Relaxed structures: P42/mnm TaO2(100) on I4/mmm Ba2HfS4(001)

5 cells of TaO2(100) on 3 of Ba2HfS4(001), with [010] along [010]; the film is strained by +3.5% and −0.5% in the plane and −2.3% along its normal. The learned potential PET-MAD placed the film on the substrate, for up to three pairs of terminations. DFT then relaxed up to 6 Å on each side of the interface, with the rest of the substrate held and the rest of the film rigid, and the same atoms of each slab alone.

The interface (18 Ba, 9 Hf, 50 O, 36 S and 25 Ta atoms), relaxed in r2SCAN+rVV10:
138
Lattice="4.9221 0 0 0 14.7663 0 0 0 48" pbc="T T F"
S 4.919 4.919 6.923
S 4.919 9.841 6.923
S 4.919 14.763 6.923
Ba 2.464 2.459 7.342
Ba 2.464 7.381 7.342
Ba 2.464 12.303 7.342
Hf 0.001 4.92 9.442
Hf 0.001 9.842 9.442
Hf 0.001 14.764 9.442
S 0.004 2.459 9.483
S 2.462 4.919 9.483
S 0.004 7.381 9.483
S 2.462 9.841 9.483
S 0.004 12.303 9.483
S 2.462 14.764 9.483
Ba 2.461 2.461 11.717
Ba 2.461 7.383 11.717
Ba 2.461 12.305 11.717
S 0 0 12.036
S 0 4.922 12.036
S 0 9.844 12.036
S 2.461 2.461 14.791
S 2.461 7.383 14.791
S 2.461 12.305 14.791
Ba 0 0 15.11
Ba 0 4.922 15.11
Ba 0 9.844 15.11
S 2.461 0 17.348
S 0 2.461 17.348
Hf 2.461 2.461 17.348
S 2.461 4.922 17.348
S 0 7.383 17.348
Hf 2.461 7.383 17.348
S 2.461 9.844 17.348
S 0 12.305 17.348
Hf 2.461 12.305 17.348
Ba 0 0 19.586
Ba 0 4.922 19.586
Ba 0 9.844 19.586
S 2.461 2.461 19.904
S 2.461 7.383 19.904
S 2.461 12.305 19.904
S 0 0 22.66
S 0 4.922 22.66
S 0 9.844 22.66
Ba 2.461 2.461 22.978
Ba 2.461 7.383 22.978
Ba 2.461 12.305 22.978
S 4.913 7.374 25.036
Hf 4.917 4.942 25.123
Hf 4.911 9.813 25.127
S 2.455 9.858 25.125
Hf 0.006 14.757 25.144
S 2.46 4.883 25.205
S 2.476 0.007 25.29
S 4.868 12.294 25.321
S 4.888 2.464 25.377
Ba 2.464 7.424 27.056
Ba 2.385 2.607 27.421
Ba 2.332 12.058 27.354
S 0.181 5.332 27.907
S 0.183 9.454 27.85
S 0.377 14.734 27.987
O 2.933 10.477 29.42
O 3.055 7.354 29.474
O 3.17 13.087 29.518
O 3.254 1.508 29.621
O 3.149 4.117 29.641
Ta 4.017 5.885 30.103
Ta 4.144 14.59 30.09
Ta 4.093 9.028 30.171
Ta 3.864 11.608 30.726
Ta 3.936 2.864 30.813
O 0.26 7.237 30.985
O 0.299 13.227 31.139
O 0.283 1.35 31.2
O 0.262 4.347 31.186
O 0.413 10.301 31.196
O 2.751 5.746 31.668
O 2.778 8.779 31.719
O 2.757 14.661 31.69
O 2.551 2.878 32.034
O 2.576 11.654 32.039
Ta 1.59 7.249 32.644
Ta 1.568 1.181 32.793
Ta 1.537 4.554 32.797
Ta 1.557 9.986 32.812
Ta 1.556 13.336 32.768
O 0.442 2.9 33.655
O 0.387 5.868 33.708
O 0.396 8.67 33.707
O 0.483 11.64 33.689
O 0.367 14.635 33.753
O 2.894 1.414 34.237
O 2.896 4.319 34.221
O 2.915 7.271 34.192
O 2.908 10.251 34.225
O 2.918 13.141 34.214
Ta 3.982 2.848 35.19
Ta 3.982 5.801 35.19
Ta 3.982 8.754 35.19
Ta 3.982 11.708 35.19
Ta 3.982 14.661 35.19
O 0.09 1.372 36.221
O 0.09 4.325 36.221
O 0.09 7.278 36.221
O 0.09 10.231 36.221
O 0.09 13.185 36.221
O 2.598 2.843 36.64
O 2.598 5.797 36.64
O 2.598 8.75 36.64
O 2.598 11.703 36.64
O 2.598 14.656 36.64
Ta 1.494 1.367 37.611
Ta 1.494 4.321 37.611
Ta 1.494 7.274 37.611
Ta 1.494 10.227 37.611
Ta 1.494 13.181 37.611
O 0.384 2.845 38.645
O 0.384 5.799 38.645
O 0.384 8.752 38.645
O 0.384 11.705 38.645
O 0.384 14.659 38.645
O 2.716 1.376 39.241
O 2.716 4.329 39.241
O 2.716 7.282 39.241
O 2.716 10.236 39.241
O 2.716 13.189 39.241
Ta 3.94 2.854 39.969
Ta 3.94 5.808 39.969
Ta 3.94 8.761 39.969
Ta 3.94 11.714 39.969
Ta 3.94 14.667 39.969
O 4.347 1.376 41.166
O 4.347 4.329 41.166
O 4.347 7.282 41.166
O 4.347 10.236 41.166
O 4.347 13.189 41.166

The strained slab of P42/mnm TaO2(100) alone (50 O and 25 Ta atoms), relaxed in r2SCAN+rVV10:
75
Lattice="4.9221 0 0 0 14.7663 0 0 0 25.6" pbc="T T F"
O 3.719 4.13 6.75
O 3.383 7.173 6.941
O 3.749 10.239 6.98
O 3.321 1.346 7.134
O 3.486 13.096 7.186
Ta 4.089 5.566 7.954
Ta 3.924 8.637 7.975
Ta 3.749 14.659 8.21
Ta 3.848 2.915 8.312
Ta 4.444 11.646 8.282
O 0.312 7.227 8.688
O 0.354 9.878 8.834
O 0.324 13.415 8.84
O 0.386 4.228 8.854
O 0.07 1.335 9.065
O 2.756 5.888 9.291
O 2.67 8.729 9.36
O 2.999 11.59 9.428
O 2.458 2.756 9.577
O 2.478 14.672 9.576
Ta 1.613 4.579 10.42
Ta 1.549 7.194 10.358
Ta 1.576 10.307 10.361
Ta 1.563 12.9 10.358
Ta 1.182 1.357 10.771
O 0.483 3.115 11.365
O 0.395 5.882 11.394
O 0.491 8.743 11.359
O 0.488 14.354 11.369
O 0.46 11.599 11.49
O 2.926 4.262 11.848
O 2.938 7.322 11.804
O 2.958 10.179 11.822
O 2.93 13.121 11.821
O 2.69 1.325 11.957
Ta 3.994 2.815 12.821
Ta 3.994 5.769 12.821
Ta 3.994 8.722 12.821
Ta 3.994 11.675 12.821
Ta 3.994 14.628 12.821
O 0.102 1.339 13.852
O 0.102 4.292 13.852
O 0.102 7.246 13.852
O 0.102 10.199 13.852
O 0.102 13.152 13.852
O 2.61 2.811 14.271
O 2.61 5.764 14.271
O 2.61 8.717 14.271
O 2.61 11.671 14.271
O 2.61 14.624 14.271
Ta 1.506 1.335 15.242
Ta 1.506 4.288 15.242
Ta 1.506 7.242 15.242
Ta 1.506 10.195 15.242
Ta 1.506 13.148 15.242
O 0.396 2.813 16.276
O 0.396 5.766 16.276
O 0.396 8.72 16.276
O 0.396 11.673 16.276
O 0.396 14.626 16.276
O 2.728 1.343 16.872
O 2.728 4.296 16.872
O 2.728 7.25 16.872
O 2.728 10.203 16.872
O 2.728 13.156 16.872
Ta 3.953 2.822 17.6
Ta 3.953 5.775 17.6
Ta 3.953 8.728 17.6
Ta 3.953 11.682 17.6
Ta 3.953 14.635 17.6
O 4.359 1.343 18.797
O 4.359 4.297 18.797
O 4.359 7.25 18.797
O 4.359 10.203 18.797
O 4.359 13.156 18.797
